Relaxed structures from a DFT study of interstitial C at the 1/2⟨111⟩ screw dislocation in Fe (Im-3m)

They can include metastable forms and reference structures, such as a clean host or a free molecule. Learned potentials proposed many of the starting structures, and made any amorphous part.

The host alone in the dipole's cell (Fe405, net moment 922.7 μB), relaxed in RPBE:
405
Lattice="17.6012 -18.291 1.1845 17.6012 18.291 -1.1845 0 0 7.4357" pbc="T T T"
Fe 18.176 15.226 -0.95
Fe 10.001 9.145 -0.533
Fe 13.5 7.113 -0.365
Fe 24.058 9.144 -0.445
Fe 13.5 11.173 -0.356
Fe 20.51 7.128 -0.297
Fe 16.995 9.142 -0.29
Fe 20.51 11.158 -0.286
Fe 20.509 3.084 -0.184
Fe 16.999 5.085 -0.235
Fe 16.999 13.2 -0.213
Fe 17.035 1.014 -0.053
Fe 30.014 3.109 -0.129
Fe 20.507 15.203 -0.15
Fe 5.326 5.087 -0.002
Fe 17.035 17.276 -0.005
Fe 13.578 -1.058 0.101
Fe 26.433 1.082 0.217
Fe 8.832 3.096 0.226
Fe 26.433 5.116 0.225
Fe 8.832 7.13 0.232
Fe 4.082 -1.06 0.307
Fe 10.033 -3.1 0.448
Fe 24.089 -3.048 0.358
Fe 32.309 -0.995 0.351
Fe 22.871 7.132 0.449
Fe 12.335 9.144 0.403
Fe 10.02 -7.131 0.517
Fe 24.094 -7.122 0.475
Fe 12.337 5.082 0.456
Fe 15.829 7.112 0.529
Fe 19.336 9.142 0.537
Fe 15.829 11.173 0.539
Fe 22.871 11.155 0.46
Fe 7.635 1 0.646
Fe 28.855 1.088 0.607
Fe 22.854 3.106 0.568
Fe 19.336 5.101 0.589
Fe 19.335 13.184 0.611
Fe 27.607 -5.108 0.682
Fe 4.149 3.038 0.657
Fe 15.845 3.043 0.66
Fe 15.846 15.245 0.694
Fe 6.449 -5.12 0.797
Fe 12.371 0.982 0.752
Fe 19.359 1.037 0.76
Fe 15.905 -1.037 0.896
Fe 22.893 -0.981 0.904
Fe 28.816 5.12 0.858
Fe 15.93 -13.184 1.045
Fe 19.42 -3.043 0.996
Fe 31.116 -3.038 0.999
Fe 6.41 -1.088 1.048
Fe 27.63 -0.999 1.011
Fe 7.658 5.109 0.974
Fe 19.435 -11.172 1.116
Fe 15.929 -9.142 1.118
Fe 19.435 -7.112 1.126
Fe 15.928 -5.101 1.067
Fe 12.411 -3.106 1.088
Fe 25.244 7.131 1.139
Fe 12.394 -11.155 1.196
Fe 12.393 -7.132 1.206
Fe 22.928 -5.081 1.2
Fe 25.231 3.1 1.208
Fe 11.17 7.123 1.181
Fe 11.17 11.165 1.189
Fe 22.929 -9.143 1.253
Fe 2.956 0.995 1.304
Fe 31.182 1.061 1.349
Fe 11.175 3.049 1.299
Fe 14.663 9.142 1.315
Fe 21.691 9.143 1.313
Fe 8.832 -9.146 1.42
Fe 26.433 -7.129 1.424
Fe 8.831 -5.116 1.43
Fe 26.433 -3.096 1.43
Fe 8.832 -1.082 1.44
Fe 14.667 5.076 1.375
Fe 21.683 5.117 1.365
Fe 18.164 7.119 1.38
Fe 18.164 11.166 1.39
Fe 14.668 13.21 1.395
Fe 21.682 13.169 1.386
Fe 18.176 3.062 1.495
Fe 18.176 15.226 1.529
Fe 14.706 0.994 1.597
Fe 21.686 1.059 1.555
Fe 6.487 3.052 1.626
Fe 18.23 -17.276 1.661
Fe 29.939 -5.086 1.658
Fe 18.23 -1.014 1.709
Fe 27.635 3.101 1.712
Fe 14.757 -15.203 1.805
Fe 5.251 -3.109 1.784
Fe 14.756 -3.084 1.84
Fe 11.251 -1.086 1.834
Fe 27.622 7.132 1.8
Fe 18.266 -13.2 1.869
Fe 14.755 -11.157 1.942
Fe 18.27 -9.142 1.946
Fe 18.265 -5.085 1.891
Fe 21.752 -3.035 1.874
Fe 25.239 -0.997 1.868
Fe 10.001 9.145 1.946
Fe 21.764 -11.173 2.012
Fe 14.754 -7.128 1.953
Fe 21.764 -7.112 2.021
Fe 1.757 -1.038 1.991
Fe 29.975 -0.982 1.984
Fe 10.005 5.107 1.962
Fe 24.058 9.144 2.034
Fe 11.206 -9.144 2.1
Fe 11.213 -5.118 2.063
Fe 33.508 1.038 2.142
Fe 24.051 5.118 2.071
Fe 13.5 7.113 2.114
Fe 13.5 11.173 2.122
Fe 25.263 -9.144 2.189
Fe 25.259 -5.106 2.173
Fe 5.29 0.982 2.15
Fe 16.999 5.085 2.244
Fe 20.51 7.128 2.181
Fe 16.995 9.142 2.189
Fe 20.51 11.158 2.192
Fe 7.643 -7.132 2.333
Fe 10.025 0.998 2.265
Fe 24.014 1.086 2.3
Fe 13.513 3.035 2.261
Fe 20.508 3.084 2.295
Fe 30.014 3.109 2.349
Fe 16.999 13.2 2.265
Fe 20.507 15.203 2.329
Fe 7.629 -3.101 2.423
Fe 17.035 1.014 2.426
Fe 28.778 -3.052 2.51
Fe 20.559 -0.994 2.537
Fe 5.326 5.086 2.477
Fe 17.035 17.276 2.473
Fe 17.089 -15.226 2.605
Fe 17.089 -3.062 2.639
Fe 13.578 -1.058 2.58
Fe 13.583 -13.169 2.747
Fe 20.597 -13.209 2.739
Fe 17.101 -11.165 2.744
Fe 26.433 1.082 2.696
Fe 8.832 3.096 2.705
Fe 26.433 5.116 2.704
Fe 8.832 7.13 2.711
Fe 13.573 -9.143 2.821
Fe 20.601 -9.142 2.819
Fe 17.101 -7.119 2.754
Fe 13.581 -5.117 2.77
Fe 20.597 -5.076 2.759
Fe 24.09 -3.048 2.836
Fe 4.082 -1.06 2.785
Fe 32.309 -0.995 2.83
Fe 24.094 -11.165 2.946
Fe 10.033 -3.1 2.927
Fe 12.337 5.082 2.934
Fe 22.871 7.132 2.928
Fe 12.335 9.143 2.881
Fe 22.871 11.155 2.938
Fe 10.02 -7.131 2.995
Fe 24.094 -7.123 2.954
Fe 22.854 3.106 3.046
Fe 15.829 7.112 3.008
Fe 19.336 9.142 3.016
Fe 15.829 11.173 3.018
Fe 7.635 1 3.124
Fe 28.855 1.088 3.085
Fe 4.149 3.038 3.136
Fe 15.845 3.043 3.139
Fe 19.336 5.101 3.067
Fe 19.335 13.184 3.089
Fe 27.606 -5.108 3.161
Fe 12.371 0.982 3.231
Fe 19.359 1.037 3.239
Fe 15.846 15.245 3.173
Fe 6.449 -5.12 3.276
Fe 28.816 5.121 3.337
Fe 19.419 -15.244 3.44
Fe 15.905 -1.037 3.374
Fe 22.893 -0.982 3.383
Fe 15.93 -13.184 3.523
Fe 15.928 -5.101 3.546
Fe 19.42 -3.043 3.474
Fe 31.116 -3.038 3.477
Fe 6.41 -1.088 3.527
Fe 27.63 -1 3.49
Fe 7.658 5.109 3.453
Fe 19.435 -11.172 3.595
Fe 15.929 -9.142 3.597
Fe 19.435 -7.112 3.605
Fe 12.411 -3.106 3.567
Fe 25.244 7.131 3.617
Fe 12.394 -11.155 3.674
Fe 22.929 -9.143 3.732
Fe 12.393 -7.132 3.685
Fe 22.928 -5.082 3.679
Fe 25.231 3.1 3.686
Fe 11.17 7.123 3.66
Fe 11.17 11.165 3.667
Fe 2.956 0.995 3.783
Fe 31.183 1.061 3.827
Fe 11.175 3.049 3.777
Fe 21.683 5.117 3.843
Fe 14.663 9.142 3.794
Fe 21.691 9.143 3.791
Fe 8.832 -9.146 3.899
Fe 26.433 -7.13 3.902
Fe 8.831 -5.116 3.909
Fe 26.433 -3.096 3.909
Fe 8.831 -1.082 3.919
Fe 14.667 5.076 3.854
Fe 18.164 7.119 3.858
Fe 18.164 11.166 3.869
Fe 14.668 13.21 3.874
Fe 21.682 13.169 3.865
Fe 21.686 1.059 4.033
Fe 18.176 3.062 3.974
Fe 18.175 15.226 4.008
Fe 18.23 -17.276 4.139
Fe 29.939 -5.086 4.136
Fe 14.706 0.994 4.076
Fe 6.487 3.052 4.104
Fe 18.23 -1.014 4.187
Fe 27.635 3.101 4.19
Fe 14.758 -15.203 4.284
Fe 18.266 -13.2 4.347
Fe 5.251 -3.109 4.263
Fe 14.756 -3.084 4.318
Fe 11.251 -1.086 4.313
Fe 25.24 -0.998 4.347
Fe 27.622 7.132 4.279
Fe 14.755 -11.157 4.42
Fe 18.27 -9.142 4.424
Fe 14.754 -7.128 4.431
Fe 18.265 -5.085 4.369
Fe 21.751 -3.034 4.352
Fe 10.005 5.107 4.44
Fe 10.001 9.145 4.424
Fe 21.764 -11.173 4.491
Fe 21.764 -7.112 4.5
Fe 11.213 -5.118 4.542
Fe 1.757 -1.038 4.47
Fe 29.975 -0.982 4.463
Fe 24.051 5.118 4.549
Fe 24.058 9.144 4.512
Fe 11.206 -9.144 4.579
Fe 5.29 0.982 4.629
Fe 33.508 1.038 4.621
Fe 13.5 7.113 4.592
Fe 13.5 11.173 4.601
Fe 25.263 -9.144 4.668
Fe 25.259 -5.106 4.652
Fe 10.025 0.998 4.744
Fe 13.513 3.035 4.74
Fe 16.999 5.085 4.722
Fe 20.51 7.128 4.66
Fe 16.995 9.142 4.667
Fe 20.51 11.158 4.671
Fe 16.999 13.2 4.744
Fe 7.643 -7.132 4.812
Fe 24.014 1.085 4.779
Fe 20.509 3.084 4.773
Fe 30.014 3.11 4.828
Fe 20.507 15.203 4.807
Fe 7.629 -3.101 4.901
Fe 17.035 1.014 4.904
Fe 28.778 -3.052 4.988
Fe 20.559 -0.994 5.016
Fe 5.326 5.087 4.955
Fe 17.035 17.276 4.952
Fe 17.089 -15.226 5.084
Fe 17.089 -3.062 5.118
Fe 13.578 -1.058 5.058
Fe 13.583 -13.169 5.226
Fe 20.597 -13.209 5.218
Fe 17.101 -11.165 5.222
Fe 17.101 -7.119 5.233
Fe 13.581 -5.117 5.248
Fe 20.597 -5.076 5.238
Fe 26.433 1.082 5.174
Fe 8.832 3.096 5.183
Fe 26.433 5.116 5.183
Fe 8.832 7.13 5.189
Fe 13.573 -9.143 5.3
Fe 20.601 -9.142 5.298
Fe 24.09 -3.048 5.315
Fe 4.082 -1.06 5.263
Fe 32.309 -0.995 5.308
Fe 24.094 -11.165 5.425
Fe 24.094 -7.122 5.432
Fe 10.033 -3.1 5.405
Fe 12.337 5.082 5.413
Fe 22.871 7.132 5.406
Fe 12.335 9.144 5.36
Fe 22.871 11.155 5.417
Fe 10.02 -7.131 5.474
Fe 22.854 3.106 5.525
Fe 19.336 5.101 5.546
Fe 15.829 7.112 5.487
Fe 19.336 9.142 5.495
Fe 15.829 11.173 5.497
Fe 27.607 -5.108 5.639
Fe 7.635 1 5.603
Fe 28.854 1.088 5.564
Fe 4.149 3.038 5.614
Fe 15.845 3.043 5.617
Fe 19.335 13.184 5.568
Fe 12.371 0.982 5.71
Fe 19.359 1.037 5.717
Fe 15.846 15.244 5.651
Fe 6.449 -5.121 5.755
Fe 28.816 5.121 5.815
Fe 19.419 -15.244 5.919
Fe 15.905 -1.037 5.853
Fe 22.893 -0.981 5.861
Fe 7.658 5.109 5.931
Fe 15.93 -13.184 6.002
Fe 15.928 -5.101 6.024
Fe 12.411 -3.106 6.045
Fe 19.42 -3.043 5.953
Fe 31.116 -3.038 5.956
Fe 6.41 -1.088 6.005
Fe 27.63 -1 5.968
Fe 19.435 -11.172 6.074
Fe 15.929 -9.142 6.075
Fe 19.435 -7.112 6.084
Fe 11.17 7.123 6.138
Fe 25.244 7.131 6.096
Fe 11.17 11.165 6.146
Fe 12.394 -11.155 6.153
Fe 22.929 -9.143 6.21
Fe 12.393 -7.132 6.163
Fe 22.928 -5.081 6.158
Fe 25.232 3.1 6.165
Fe 2.956 0.995 6.261
Fe 31.183 1.061 6.306
Fe 11.175 3.049 6.256
Fe 14.667 5.076 6.332
Fe 21.683 5.117 6.322
Fe 18.164 7.119 6.337
Fe 14.663 9.142 6.272
Fe 21.691 9.143 6.27
Fe 18.164 11.166 6.347
Fe 21.682 13.169 6.344
Fe 8.832 -9.146 6.377
Fe 26.433 -7.129 6.381
Fe 8.831 -5.116 6.387
Fe 26.433 -3.095 6.388
Fe 8.831 -1.082 6.397
Fe 14.668 13.21 6.353
Fe 21.686 1.059 6.512
Fe 18.176 3.062 6.452
Fe 18.23 -17.276 6.618
Fe 29.939 -5.086 6.615
Fe 14.706 0.994 6.555
Fe 6.487 3.052 6.582
Fe 5.251 -3.109 6.742
Fe 18.23 -1.014 6.666
Fe 27.635 3.101 6.669
Fe 14.758 -15.203 6.762
Fe 18.265 -13.2 6.826
Fe 18.265 -5.085 6.848
Fe 14.756 -3.084 6.797
Fe 21.751 -3.034 6.831
Fe 11.251 -1.086 6.791
Fe 25.239 -0.997 6.826
Fe 27.622 7.132 6.758
Fe 14.755 -11.157 6.899
Fe 18.27 -9.142 6.903
Fe 14.754 -7.128 6.91
Fe 1.757 -1.038 6.949
Fe 29.975 -0.982 6.942
Fe 10.005 5.107 6.919
Fe 21.764 -11.173 6.969
Fe 21.764 -7.112 6.978
Fe 11.213 -5.118 7.02
Fe 24.051 5.118 7.028
Fe 11.206 -9.144 7.057
Fe 25.263 -9.144 7.146
Fe 25.259 -5.106 7.13
Fe 5.29 0.982 7.107
Fe 33.508 1.039 7.1
Fe 10.025 0.998 7.222
Fe 13.513 3.035 7.218
Fe 7.643 -7.132 7.29
Fe 24.014 1.086 7.258
Fe 7.629 -3.101 7.38
Fe 28.778 -3.052 7.467
Fe 20.559 -0.994 7.494
Fe 17.089 -15.226 7.562
Fe 17.089 -3.062 7.597
Fe 13.583 -13.169 7.705
Fe 20.597 -13.209 7.696
Fe 17.101 -11.165 7.701
Fe 17.101 -7.119 7.712
Fe 13.581 -5.117 7.727
Fe 20.597 -5.076 7.716
Fe 13.573 -9.143 7.778
Fe 20.601 -9.142 7.776
Fe 24.094 -11.165 7.903
Fe 19.419 -15.244 8.397

The defect in the dipole's cell (CFe405, net moment 921.3 μB), relaxed in RPBE with the first 198 atoms held:
406
Lattice="17.6012 -18.291 1.1845 17.6012 18.291 -1.1845 0 0 7.4357" pbc="T T T"
Fe 13.5 7.113 -0.365
Fe 16.994 9.142 -0.29
Fe 20.509 11.158 -0.287
Fe 16.999 5.085 -0.235
Fe 17.034 1.014 -0.053
Fe 20.507 15.203 -0.15
Fe 5.326 5.087 -0.002
Fe 13.578 -1.058 0.101
Fe 8.832 3.096 0.226
Fe 8.832 7.13 0.232
Fe 4.082 -1.06 0.307
Fe 10.033 -3.1 0.448
Fe 10.02 -7.131 0.517
Fe 12.337 5.082 0.456
Fe 15.829 7.112 0.529
Fe 19.336 9.142 0.537
Fe 22.871 11.155 0.459
Fe 7.635 1 0.646
Fe 19.335 13.184 0.61
Fe 4.149 3.038 0.658
Fe 15.845 3.043 0.66
Fe 6.449 -5.12 0.797
Fe 12.371 0.982 0.752
Fe 15.905 -1.037 0.896
Fe 6.41 -1.088 1.049
Fe 7.658 5.109 0.974
Fe 19.435 -11.172 1.117
Fe 15.928 -9.142 1.119
Fe 19.435 -7.112 1.126
Fe 15.928 -5.101 1.067
Fe 12.411 -3.106 1.088
Fe 12.393 -7.132 1.207
Fe 11.17 7.123 1.181
Fe 22.929 -9.143 1.254
Fe 2.956 0.995 1.304
Fe 11.175 3.049 1.299
Fe 14.663 9.142 1.315
Fe 21.691 9.143 1.312
Fe 8.831 -5.116 1.43
Fe 8.832 -1.082 1.44
Fe 14.667 5.076 1.375
Fe 18.164 7.119 1.379
Fe 18.164 11.166 1.39
Fe 21.682 13.169 1.386
Fe 14.706 0.994 1.598
Fe 6.487 3.052 1.626
Fe 5.251 -3.109 1.784
Fe 14.756 -3.084 1.84
Fe 11.251 -1.086 1.834
Fe 18.27 -9.142 1.946
Fe 18.265 -5.085 1.89
Fe 21.764 -11.173 2.012
Fe 14.754 -7.127 1.953
Fe 10.005 5.107 1.962
Fe 11.213 -5.118 2.063
Fe 13.5 7.113 2.113
Fe 5.29 0.982 2.15
Fe 16.999 5.085 2.244
Fe 16.994 9.142 2.188
Fe 20.509 11.158 2.192
Fe 7.643 -7.132 2.333
Fe 10.025 0.998 2.265
Fe 13.513 3.035 2.261
Fe 20.507 15.203 2.328
Fe 7.629 -3.101 2.423
Fe 17.034 1.014 2.425
Fe 5.326 5.086 2.477
Fe 17.088 -3.061 2.639
Fe 13.578 -1.058 2.58
Fe 20.597 -13.209 2.74
Fe 8.832 3.096 2.705
Fe 8.832 7.13 2.711
Fe 20.601 -9.142 2.82
Fe 17.1 -7.119 2.755
Fe 13.581 -5.117 2.77
Fe 4.082 -1.06 2.785
Fe 24.094 -11.165 2.946
Fe 10.033 -3.1 2.927
Fe 12.337 5.082 2.934
Fe 22.871 11.155 2.938
Fe 10.02 -7.131 2.995
Fe 15.829 7.112 3.008
Fe 19.336 9.142 3.016
Fe 7.635 1 3.124
Fe 4.149 3.038 3.136
Fe 15.845 3.043 3.138
Fe 19.335 13.184 3.089
Fe 12.371 0.982 3.231
Fe 6.449 -5.12 3.276
Fe 15.905 -1.037 3.375
Fe 15.928 -5.101 3.546
Fe 6.41 -1.088 3.527
Fe 7.658 5.109 3.453
Fe 19.435 -11.172 3.595
Fe 15.928 -9.142 3.596
Fe 19.435 -7.112 3.605
Fe 12.411 -3.106 3.567
Fe 22.929 -9.143 3.732
Fe 12.393 -7.132 3.685
Fe 11.17 7.123 3.659
Fe 2.956 0.995 3.783
Fe 11.175 3.049 3.777
Fe 14.663 9.142 3.793
Fe 21.691 9.143 3.791
Fe 8.831 -5.116 3.909
Fe 8.831 -1.082 3.919
Fe 14.667 5.076 3.853
Fe 18.164 7.119 3.858
Fe 18.164 11.166 3.868
Fe 21.682 13.169 3.865
Fe 14.706 0.994 4.076
Fe 6.487 3.052 4.104
Fe 5.251 -3.109 4.263
Fe 14.755 -3.084 4.319
Fe 11.251 -1.086 4.313
Fe 18.27 -9.142 4.425
Fe 14.754 -7.127 4.431
Fe 18.265 -5.085 4.37
Fe 10.005 5.107 4.44
Fe 21.764 -11.173 4.492
Fe 11.213 -5.118 4.542
Fe 5.29 0.982 4.629
Fe 13.5 7.113 4.592
Fe 10.025 0.998 4.744
Fe 13.513 3.035 4.74
Fe 16.999 5.085 4.722
Fe 16.994 9.142 4.667
Fe 20.509 11.158 4.67
Fe 7.643 -7.132 4.812
Fe 20.507 15.203 4.807
Fe 7.629 -3.101 4.901
Fe 17.034 1.014 4.904
Fe 5.326 5.087 4.956
Fe 17.088 -3.061 5.119
Fe 13.578 -1.058 5.058
Fe 20.597 -13.209 5.218
Fe 17.1 -7.119 5.234
Fe 13.581 -5.117 5.249
Fe 8.832 3.096 5.183
Fe 8.832 7.13 5.19
Fe 20.601 -9.142 5.298
Fe 4.082 -1.06 5.263
Fe 24.094 -11.165 5.425
Fe 10.033 -3.1 5.405
Fe 12.337 5.082 5.413
Fe 22.871 11.155 5.416
Fe 10.02 -7.131 5.474
Fe 15.829 7.112 5.486
Fe 19.336 9.142 5.494
Fe 7.635 1 5.603
Fe 4.149 3.038 5.614
Fe 15.845 3.043 5.617
Fe 19.335 13.184 5.568
Fe 12.371 0.982 5.71
Fe 6.449 -5.12 5.755
Fe 15.905 -1.037 5.853
Fe 7.658 5.109 5.932
Fe 15.928 -5.101 6.024
Fe 12.411 -3.106 6.045
Fe 6.41 -1.088 6.005
Fe 19.435 -11.172 6.074
Fe 15.928 -9.142 6.075
Fe 19.435 -7.112 6.084
Fe 11.17 7.123 6.138
Fe 22.929 -9.143 6.211
Fe 12.393 -7.132 6.164
Fe 2.956 0.995 6.262
Fe 11.175 3.049 6.256
Fe 14.667 5.076 6.332
Fe 18.164 7.119 6.337
Fe 14.663 9.142 6.272
Fe 21.691 9.143 6.27
Fe 18.164 11.166 6.347
Fe 21.682 13.169 6.343
Fe 8.831 -5.116 6.387
Fe 8.831 -1.082 6.398
Fe 14.706 0.994 6.555
Fe 6.487 3.052 6.583
Fe 5.251 -3.109 6.742
Fe 18.265 -5.085 6.848
Fe 14.755 -3.084 6.796
Fe 11.251 -1.086 6.792
Fe 18.27 -9.142 6.903
Fe 14.754 -7.127 6.91
Fe 10.005 5.107 6.919
Fe 21.764 -11.173 6.969
Fe 11.213 -5.118 7.021
Fe 5.29 0.982 7.108
Fe 10.025 0.998 7.223
Fe 13.513 3.035 7.219
Fe 7.643 -7.132 7.291
Fe 7.629 -3.101 7.38
Fe 17.088 -3.061 7.596
Fe 20.597 -13.209 7.696
Fe 17.1 -7.119 7.711
Fe 13.581 -5.117 7.726
Fe 20.601 -9.142 7.776
Fe 24.094 -11.165 7.903
Fe 18.174 15.224 -0.964
Fe 9.999 9.143 -0.542
Fe 24.056 9.148 -0.43
Fe 13.501 11.164 -0.381
Fe 20.506 7.129 -0.288
Fe 20.504 3.08 -0.163
Fe 16.999 13.197 -0.231
Fe 30.028 3.117 -0.119
Fe 17.032 17.273 -0.028
Fe 20.559 -0.998 0.074
Fe 24.084 -3.044 0.329
Fe 32.301 -1.003 0.299
Fe 26.416 5.116 0.31
Fe 12.334 9.14 0.394
Fe 24.091 -7.12 0.462
Fe 22.863 7.139 0.476
Fe 15.831 11.168 0.525
Fe 27.597 -5.12 0.63
Fe 28.907 1.116 0.632
Fe 22.838 3.104 0.621
Fe 19.333 5.1 0.598
Fe 27.603 -1.11 0.661
Fe 26.316 1.107 0.676
Fe 15.843 15.238 0.654
Fe 19.36 1.033 0.774
Fe 31.11 -3.056 0.916
Fe 22.893 -0.989 0.935
Fe 28.807 5.116 0.904
Fe 15.936 -13.179 1.045
Fe 19.419 -3.044 0.999
Fe 12.39 -11.157 1.215
Fe 22.925 -5.079 1.186
Fe 25.236 7.135 1.18
Fe 11.166 11.158 1.161
Fe 31.204 1.062 1.329
Fe 25.187 3.126 1.346
Fe 8.829 -9.145 1.439
Fe 26.428 -7.131 1.403
Fe 26.417 -3.096 1.351
Fe 21.673 5.118 1.393
Fe 14.669 13.199 1.355
Fe 18.175 3.06 1.502
Fe 18.174 15.224 1.515
Fe 29.939 -5.108 1.596
Fe 21.687 1.053 1.589
Fe 18.233 -17.277 1.655
Fe 18.23 -1.015 1.714
Fe 14.77 -15.197 1.803
Fe 29.958 -1.003 1.848
Fe 27.614 7.131 1.839
Fe 18.269 -13.198 1.869
Fe 14.756 -11.155 1.946
Fe 21.749 -3.036 1.874
Fe 25.241 -0.997 1.877
Fe 27.608 3.092 1.852
Fe 9.999 9.143 1.936
Fe 21.763 -7.111 2.016
Fe 1.757 -1.04 1.985
Fe 24.056 9.148 2.049
Fe 11.204 -9.146 2.114
Fe 25.253 -5.107 2.141
Fe 33.519 1.038 2.129
Fe 24.027 5.134 2.136
Fe 13.502 11.163 2.097
Fe 25.262 -9.144 2.182
Fe 20.506 7.129 2.191
Fe 16.999 13.197 2.247
Fe 20.505 3.08 2.316
Fe 28.777 -3.091 2.382
Fe 24.013 1.069 2.384
Fe 30.019 3.115 2.362
Fe 17.033 17.273 2.451
Fe 17.097 -15.223 2.603
Fe 20.559 -0.998 2.552
Fe 17.102 -11.163 2.745
Fe 13.586 -13.165 2.758
Fe 13.572 -9.143 2.827
Fe 20.596 -5.076 2.756
Fe 24.085 -3.045 2.808
Fe 32.303 -1.002 2.779
Fe 26.414 5.117 2.79
Fe 24.091 -7.121 2.941
Fe 12.334 9.14 2.872
Fe 22.862 7.139 2.955
Fe 15.831 11.168 3.004
Fe 27.597 -5.116 3.109
Fe 27.599 -1.066 3.105
Fe 26.359 1.084 3.117
Fe 28.846 1.081 3.063
Fe 22.841 3.101 3.099
Fe 19.333 5.1 3.077
Fe 15.843 15.238 3.133
Fe 19.358 1.033 3.252
Fe 19.422 -15.244 3.44
Fe 31.11 -3.055 3.394
Fe 22.893 -0.989 3.413
Fe 28.806 5.116 3.382
Fe 15.935 -13.18 3.524
Fe 19.418 -3.044 3.478
Fe 11.166 11.157 3.64
Fe 12.39 -11.157 3.694
Fe 22.924 -5.08 3.665
Fe 25.235 7.136 3.659
Fe 26.418 -3.089 3.827
Fe 31.188 1.059 3.804
Fe 25.192 3.119 3.822
Fe 14.668 13.2 3.834
Fe 8.829 -9.145 3.917
Fe 26.428 -7.13 3.882
Fe 21.674 5.118 3.871
Fe 18.175 3.06 3.98
Fe 18.174 15.224 3.993
Fe 18.235 -17.276 4.134
Fe 29.942 -5.113 4.074
Fe 21.679 1.052 4.066
Fe 18.23 -1.016 4.193
Fe 14.765 -15.2 4.282
Fe 18.269 -13.198 4.347
Fe 25.24 -0.998 4.348
Fe 29.955 -1.004 4.319
Fe 27.606 3.091 4.322
Fe 27.614 7.131 4.318
Fe 14.757 -11.154 4.424
Fe 21.749 -3.036 4.353
Fe 9.999 9.143 4.415
Fe 21.764 -7.111 4.495
Fe 1.757 -1.039 4.463
Fe 24.056 9.148 4.527
Fe 11.204 -9.145 4.592
Fe 25.255 -5.103 4.619
Fe 33.512 1.038 4.606
Fe 24.03 5.13 4.614
Fe 13.501 11.164 4.576
Fe 25.262 -9.144 4.661
Fe 20.506 7.129 4.67
Fe 16.999 13.197 4.726
Fe 20.503 3.081 4.794
Fe 30.023 3.121 4.838
Fe 28.779 -3.1 4.859
Fe 23.998 1.071 4.86
Fe 17.032 17.273 4.929
Fe 20.559 -0.999 5.031
Fe 17.096 -15.223 5.082
Fe 13.588 -13.162 5.236
Fe 17.103 -11.163 5.223
Fe 20.596 -5.076 5.235
Fe 13.572 -9.142 5.305
Fe 24.084 -3.046 5.286
Fe 32.302 -1.002 5.256
Fe 26.414 5.118 5.268
Fe 24.092 -7.12 5.419
Fe 22.863 7.138 5.433
Fe 12.334 9.14 5.351
Fe 27.594 -1.117 5.545
Fe 28.888 1.101 5.504
Fe 15.831 11.168 5.483
Fe 27.598 -5.12 5.587
Fe 26.3 1.114 5.552
Fe 22.836 3.103 5.578
Fe 19.333 5.1 5.555
Fe 15.843 15.238 5.611
Fe 19.359 1.033 5.731
Fe 19.422 -15.244 5.918
Fe 31.11 -3.054 5.873
Fe 22.894 -0.99 5.892
Fe 28.804 5.114 5.862
Fe 15.936 -13.18 6.002
Fe 19.419 -3.044 5.956
Fe 22.925 -5.08 6.143
Fe 25.235 7.136 6.138
Fe 11.167 11.157 6.118
Fe 12.389 -11.158 6.173
Fe 26.421 -3.095 6.308
Fe 31.191 1.065 6.284
Fe 25.183 3.121 6.302
Fe 21.673 5.119 6.35
Fe 14.668 13.199 6.312
Fe 8.829 -9.145 6.396
Fe 26.428 -7.132 6.36
Fe 21.684 1.052 6.546
Fe 18.175 3.06 6.459
Fe 18.233 -17.276 6.612
Fe 29.94 -5.11 6.553
Fe 18.23 -1.015 6.671
Fe 14.767 -15.197 6.76
Fe 18.269 -13.198 6.826
Fe 21.749 -3.036 6.831
Fe 25.23 -1.003 6.831
Fe 29.965 -1.008 6.801
C 27.605 0.389 6.813
Fe 27.607 3.095 6.804
Fe 27.614 7.131 6.797
Fe 14.756 -11.154 6.903
Fe 1.757 -1.04 6.942
Fe 21.764 -7.111 6.973
Fe 11.204 -9.146 7.071
Fe 25.262 -9.144 7.14
Fe 25.253 -5.105 7.098
Fe 33.515 1.038 7.086
Fe 24.029 5.133 7.094
Fe 28.773 -3.096 7.338
Fe 24.009 1.075 7.341
Fe 17.097 -15.223 7.56
Fe 13.587 -13.162 7.714
Fe 17.103 -11.163 7.701
Fe 20.596 -5.076 7.713
Fe 13.572 -9.143 7.784
Fe 19.422 -15.244 8.397
